Relaxed crystal structures

Zr2S (P63/mmc), relaxed in r2SCAN+rVV10:
{"group": "P6_3/mmc", "cell": {"a": 3.338, "c": 12.379}, "sites": [["S", "2c", "1/3", "2/3", 0.25], ["Zr", "4f", "1/3", "2/3", 0.604]]}

Zr3N2S (P63/mmc), relaxed in r2SCAN+rVV10:
{"group": "P6_3/mmc", "cell": {"a": 3.284, "c": 17.649}, "sites": [["Zr", "2a", 0, 0, 0], ["Zr", "4f", "1/3", "2/3", 0.1472], ["S", "2b", 0, 0, 0.25], ["N", "4f", "1/3", "2/3", 0.5719]]}

CaZr2S3 (P-3m1), relaxed in r2SCAN+rVV10:
{"group": "P-3m1", "cell": {"a": 3.815, "c": 9.178}, "sites": [["Ca", "1a", 0, 0, 0], ["S", "2d", "1/3", "2/3", 0.1831], ["Zr", "2d", "2/3", "1/3", 0.3626], ["S", "1b", 0, 0, 0.5]]}

InZr2NS2 (R-3m), relaxed in r2SCAN+rVV10:
{"group": "R-3m", "cell": {"a": 3.402, "c": 34.201}, "sites": [["N", "3a", 0, 0, 0], ["In", "3b", 0, 0, 0.5], ["S", "6c", 0, 0, 0.4172], ["Zr", "6c", 0, 0, 0.703]]}

PbIn2Zr2S4 (P-3m1), relaxed in r2SCAN+rVV10:
{"group": "P-3m1", "cell": {"a": 3.559, "c": 20.156}, "sites": [["Pb", "1a", 0, 0, 0], ["S", "2c", 0, 0, 0.1452], ["Zr", "2d", "1/3", "2/3", 0.2213], ["S", "2d", "2/3", "1/3", 0.2975], ["In", "2d", "2/3", "1/3", 0.4366]]}

PbIn2Zr2S4 (P-3m1), relaxed in PBEsol:
{"group": "P-3m1", "cell": {"a": 3.511, "c": 20.129}, "sites": [["Pb", "1a", 0, 0, 0], ["S", "2c", 0, 0, 0.1438], ["Zr", "2d", "1/3", "2/3", 0.2205], ["S", "2d", "2/3", "1/3", 0.2975], ["In", "2d", "2/3", "1/3", 0.4347]]}

Pb3Zr2N2S2 (P-3m1), relaxed in PBEsol:
{"group": "P-3m1", "cell": {"a": 3.545, "c": 18.191}, "sites": [["Zr", "2d", "1/3", "2/3", 0.0745], ["N", "2d", "2/3", "1/3", 0.0474], ["S", "2c", 0, 0, 0.172], ["Pb", "2c", 0, 0, 0.3121], ["Pb", "1b", 0, 0, 0.5]]}

Pb3Zr2N2S2 (P3m1), relaxed in r2SCAN+rVV10:
{"group": "P3m1", "cell": {"a": 3.611, "c": 17.046}, "sites": [["Zr", "1b", "1/3", "2/3", 0.0788], ["Zr", "1c", "2/3", "1/3", 0.9219], ["N", "1c", "2/3", "1/3", 0.0511], ["N", "1b", "1/3", "2/3", 0.9496], ["S", "1a", 0, 0, 0.1835], ["S", "1a", 0, 0, 0.8172], ["Pb", "1a", 0, 0, 0.3321], ["Pb", "1a", 0, 0, 0.6686], ["Pb", "1b", "1/3", "2/3", 0.5006]]}

PbIn2Zr2O4 (P-3m1), relaxed in PBEsol:
{"group": "P-3m1", "cell": {"a": 3.242, "c": 20.537}, "sites": [["Pb", "1a", 0, 0, 0], ["O", "2c", 0, 0, 0.1727], ["Zr", "2d", "1/3", "2/3", 0.2194], ["O", "2d", "2/3", "1/3", 0.2664], ["In", "2d", "2/3", "1/3", 0.4318]]}

Tl2PbZr2S4 (P-3m1), relaxed in r2SCAN+rVV10:
{"group": "P-3m1", "cell": {"a": 3.578, "c": 20.595}, "sites": [["Pb", "1a", 0, 0, 0], ["S", "2c", 0, 0, 0.1418], ["Zr", "2d", "1/3", "2/3", 0.216], ["S", "2d", "2/3", "1/3", 0.2898], ["Tl", "2d", "2/3", "1/3", 0.4313]]}
